Ca2TiRh3 (R-3m)

Ca2TiRh3 was derived from Ca2MnRh3 (R-3m; itself a constructed crystal) by replacing Mn by Re, then replacing Re by Ti.

Method
PBEsol: plane-wave DFT (GPAW), gave the structure
PET-OMat-S: machine-learned potential, relaxed for itself

Computing times, on virtual CPUs of a shared Intel Xeon server
Method | k-points | One run
PBEsol (GPAW) | 9×9×9 | 1.9 min on 4 CPUs
r2SCAN (Quantum ESPRESSO) | 9×9×9 | not given
OFR2 (VASP) | 9×9×9 | not given
RPA@r2SCAN (VASP) | n/a | not given
PET-OMat-S | n/a | under 1 s on 1 CPU
PBEsol+DMFT (w2dynamics) | 10×10×10 | not given
One run is the wall time to compute the 6-atom cell from scratch, at fixed geometry with those k-points, plus any analysis of its bands, orbitals and charges, which differs between methods. The RPA's time for a cell covers about twenty starts of its program, on the primitive cell and several k-meshes, which count as one run. DMFT's k-points and times are for primitive cells, which can have fewer atoms, and one run covers its bands and all the iterations of its loop.

The density of states is a broadened average over interpolated bands, and can be 20% or more from the value at the Fermi level itself.

Structure
The crystal is trigonal (R-3m). Its primitive cell in POSCAR format:
Ca2TiRh3
1.0
2.8109 1.6229 3.926
-2.8109 1.6229 3.926
0 -3.2457 3.926
Ca Ti Rh
2 1 3
Direct
0.3745 0.3745 0.3745
0.6255 0.6255 0.6255
0 0 0
0 0 0.5
0.5 0 0
0 0.5 0

Stability
At 0 K, PET-OMat-S finds it unstable, with imaginary vibration at the zone centre (down to 57i cm⁻¹). The RPA's numerical error is about 5 meV per atom in a crystal with a clear gap and 15 in one without, or at times three times that, so it doesn't resolve smaller differences. In RPA@r2SCAN (VASP), at the PBEsol geometry and so with some strain energy, this crystal's formation energy from the elements is −0.442 eV/atom.

Properties
Formation energy (eV/atom): PBEsol gives −0.486, PET-OMat-S gives −0.505
Volume per atom (Å³): PBEsol gives 17.91, PET-OMat-S gives 18.61
Bulk modulus (GPa): PET-OMat-S gives 100
Density of states at E_F (states/eV per atom): PBEsol gives 0.81

It has no band gap in PBEsol, and the states at the Fermi level are mainly Rh d and Ti d. Dynamical mean-field theory (PBEsol+DMFT in w2dynamics; U = 4.5 eV and J = 0.67 eV on Rh d; U = 3.7 eV and J = 0.57 eV on Ti d) describes the paramagnet at 600 K. Such results depend on U and J. The paramagnet is a Fermi liquid. It has a mass enhancement of 1.1 and no large unscreened d moment.